Relaxed structures from a DFT study of Ruddlesden-Popper Sr3Zr2O7; (001) film at +2% biaxial strain

They can include metastable forms, forms that only their symmetry keeps from distorting, and reference structures, such as a clean host or a free molecule. Many lattices were held, and may come from another functional. Learned potentials proposed many of the starting structures, and made any amorphous part.

A crystal, started in the Ruddlesden–Popper n = 2 structure (Sr3Zr2O7), loosely relaxed in PBEsol while clamped as a (001) film:
{"group": "Cm", "cell": {"a": 5.918, "b": 20.361, "c": 5.918, "beta": 90.0}, "sites": [["O", "2a", 0.0745, 0, 0.0381], ["O", "2a", 0.4224, 0, 0.4579], ["O", "4b", 0.0658, 0.3016, 0.5338], ["O", "4b", 0.2461, 0.1055, 0.747], ["O", "4b", 0.2462, 0.4193, 0.7513], ["O", "4b", 0.2503, 0.1207, 0.2473], ["O", "4b", 0.2506, 0.4107, 0.2516], ["O", "4b", 0.4306, 0.3016, 0.9653], ["Sr", "2a", 0.0046, 0.5, 0.0059], ["Sr", "2a", 0.4921, 0.5, 0.4962], ["Sr", "4b", 0.0153, 0.3132, 0.9773], ["Sr", "4b", 0.4813, 0.3133, 0.5194], ["Zr", "4b", 0.0019, 0.1, 0.003], ["Zr", "4b", 0.4947, 0.1, 0.4958]]}

A crystal, started in the Ruddlesden–Popper n = 2 structure (Sr3Zr2O7), relaxed in PBEsol while clamped as a (001) film:
{"group": "Cmc2_1", "cell": {"a": 20.411, "b": 5.918, "c": 5.918}, "sites": [["O", "4a", 0, 0.3294, 0.9851], ["O", "8b", 0.0837, 0.0252, 0.2773], ["O", "8b", 0.1139, 0.4705, 0.721], ["O", "8b", 0.1981, 0.1771, 0.0287], ["Sr", "4a", 0, 0.2435, 0.5284], ["Sr", "8b", 0.1879, 0.2354, 0.468], ["Zr", "8b", 0.0999, 0.2523, 0.9972]]}

A crystal, started in the Ruddlesden–Popper n = 2 structure (Sr3Zr2O7), relaxed in r2SCAN+rVV10 while clamped as a (001) film:
{"group": "Cmc2_1", "cell": {"a": 20.517, "b": 5.925, "c": 5.925}, "sites": [["O", "4a", 0, 0.3266, 0.9865], ["O", "8b", 0.084, 0.0242, 0.2757], ["O", "8b", 0.113, 0.4721, 0.7226], ["O", "8b", 0.198, 0.1802, 0.0251], ["Sr", "4a", 0, 0.2446, 0.5257], ["Sr", "8b", 0.1878, 0.2363, 0.4716], ["Zr", "8b", 0.0997, 0.2521, 0.9979]]}

A crystal, started in the Ruddlesden–Popper n = 2 structure (Sr3Zr2O7), relaxed in LDA while clamped as a (001) film:
{"group": "Cmc2_1", "cell": {"a": 20.217, "b": 5.868, "c": 5.868}, "sites": [["O", "4a", 0, 0.3326, 0.9831], ["O", "8b", 0.083, 0.0263, 0.2781], ["O", "8b", 0.1144, 0.4692, 0.7194], ["O", "8b", 0.1984, 0.1749, 0.0306], ["Sr", "4a", 0, 0.2428, 0.5308], ["Sr", "8b", 0.1881, 0.2361, 0.4665], ["Zr", "8b", 0.0999, 0.2523, 0.9975]]}
